Relaxed structures from a DFT study of a vacancy of O next to a vacancy of Zn in ZnO (P63mc)

They can include metastable forms, forms that only their symmetry keeps from distorting, and reference structures, such as a clean host or a free molecule. Many lattices were held, and may come from another functional. Learned potentials proposed many of the starting structures, and made any amorphous part.

A supercell with the defect (69 O and 69 Zn atoms, charge +1, net moment 1 μB), relaxed in HSE06:
138
Lattice="0 11.2078 -5.2115 8.0885 -8.4059 -5.2115 -8.0885 -8.4059 -5.2115" pbc="T T T"
O -0.001 -9.332 -13.666
O 0.03 -3.71 -13.556
Zn -1.565 -4.637 -13.105
Zn -0.027 -7.47 -12.996
Zn 1.58 -4.647 -13.047
Zn -3.23 -1.883 -13.043
Zn 0.003 -1.894 -13.034
Zn 3.225 -1.844 -12.965
O 0.007 -12.84 -11.138
O 1.616 -10.283 -11.059
O -1.62 -4.682 -11.068
O 1.64 -4.69 -11.051
O -3.225 -1.863 -11.062
O -4.857 0.946 -11.07
O -1.606 -10.284 -11.043
O -3.217 -7.483 -11.048
O 0.011 -7.485 -11.035
O 3.228 -7.482 -11.045
O 3.232 -1.874 -11.013
O 0.014 -1.844 -11.028
O 1.631 0.937 -11.019
O 4.857 0.92 -11.04
O -1.618 0.951 -11.037
Zn -3.209 -3.739 -10.454
Zn 0.006 -3.739 -10.487
Zn -1.703 -12.127 -10.374
Zn 1.684 -12.099 -10.353
Zn 0.004 -9.343 -10.405
Zn -1.601 -6.525 -10.433
Zn 1.621 -6.535 -10.406
Zn 3.226 -3.748 -10.406
Zn -4.831 -0.972 -10.444
Zn -1.605 -0.932 -10.439
Zn 1.618 -0.927 -10.388
Zn 4.847 -0.925 -10.404
Zn -3.231 1.862 -10.418
Zn 0.016 1.861 -10.403
Zn 3.258 1.877 -10.405
Zn 6.47 1.934 -10.422
Zn -6.502 1.473 -10.291
O -4.85 -6.53 -8.453
O 4.853 -6.536 -8.455
O -6.481 -3.736 -8.461
O -3.242 -3.734 -8.463
O -0.002 -3.745 -8.479
O -4.868 -0.924 -8.469
O -1.628 -0.937 -8.459
O -3.248 1.869 -8.454
O -1.641 4.663 -8.471
O -1.617 -12.127 -8.429
O 1.63 -12.123 -8.421
O -3.236 -9.341 -8.445
O 0.007 -9.343 -8.434
O 3.237 -9.34 -8.436
O -1.614 -6.543 -8.445
O 1.628 -6.545 -8.433
O 3.236 -3.741 -8.432
O 6.466 -3.734 -8.445
O 1.619 -0.928 -8.401
O 4.86 -0.938 -8.428
O -6.463 1.862 -8.441
O 0.004 1.869 -8.416
O 3.231 1.864 -8.412
O 6.478 1.861 -8.442
O -4.838 4.676 -8.428
O 1.61 4.677 -8.446
O 4.852 4.671 -8.446
Zn -3.223 -7.477 -7.85
Zn -1.614 -4.665 -7.851
Zn -4.855 -4.649 -7.856
Zn -0.014 -1.887 -7.855
Zn -4.844 -10.286 -7.85
Zn -1.607 -10.267 -7.803
Zn 1.624 -10.256 -7.777
Zn 4.857 -10.266 -7.798
Zn 0.012 -7.473 -7.822
Zn 3.252 -7.47 -7.791
Zn 1.608 -4.672 -7.831
Zn 4.846 -4.685 -7.812
Zn -6.476 -1.862 -7.829
Zn -3.245 -1.864 -7.847
Zn 3.245 -1.878 -7.821
Zn 6.473 -1.868 -7.812
Zn -4.836 0.925 -7.785
Zn -1.626 0.923 -7.849
Zn 1.622 0.936 -7.788
Zn 4.869 0.94 -7.828
Zn -3.222 3.711 -7.779
Zn -0.006 3.753 -7.84
Zn 3.244 3.751 -7.843
Zn -1.64 6.533 -7.836
Zn 1.606 6.542 -7.832
O -3.245 -7.478 -5.86
O 6.431 -7.508 -5.885
O -4.86 -4.654 -5.863
O -1.646 -4.682 -5.858
O -3.256 -1.85 -5.869
O -0.027 -1.888 -5.865
O -1.646 0.93 -5.874
O -0.013 3.765 -5.855
O -1.649 6.524 -5.859
O -0.025 9.314 -5.865
O 0.013 -7.486 -5.84
O 3.238 -7.471 -5.82
O 1.598 -4.673 -5.847
O 4.844 -4.674 -5.837
O 3.249 -1.887 -5.834
O 1.616 0.929 -5.756
O -3.241 3.725 -5.827
O 3.232 3.758 -5.849
O 1.606 6.561 -5.846
Zn 1.606 -1.007 -5.287
Zn -0.064 1.895 -5.31
Zn 3.287 1.9 -5.282
Zn 4.925 -6.564 -5.22
Zn -1.567 -6.545 -5.234
Zn 1.636 -6.54 -5.218
Zn -0.018 -3.753 -5.228
Zn 3.22 -3.765 -5.218
Zn -3.205 -3.677 -5.221
Zn -4.859 -0.927 -5.191
Zn -1.63 -0.928 -5.235
Zn 4.857 -0.939 -5.218
Zn -3.25 1.858 -5.198
Zn -1.643 4.673 -5.212
Zn 1.616 4.686 -5.24
Zn -0.051 7.425 -5.22
Zn -4.509 -6.326 -5.061
O -3.258 -3.738 -3.251
O -1.625 -0.942 -3.271
O -0.03 1.878 -3.293
O -0.019 -3.747 -3.248
O 3.231 -3.741 -3.234
O 1.606 -0.961 -3.25
Zn 1.597 0.928 -3.142
Zn -0.011 3.717 -2.7
Zn -0.038 -1.881 -2.635
Zn -1.629 0.92 -2.562
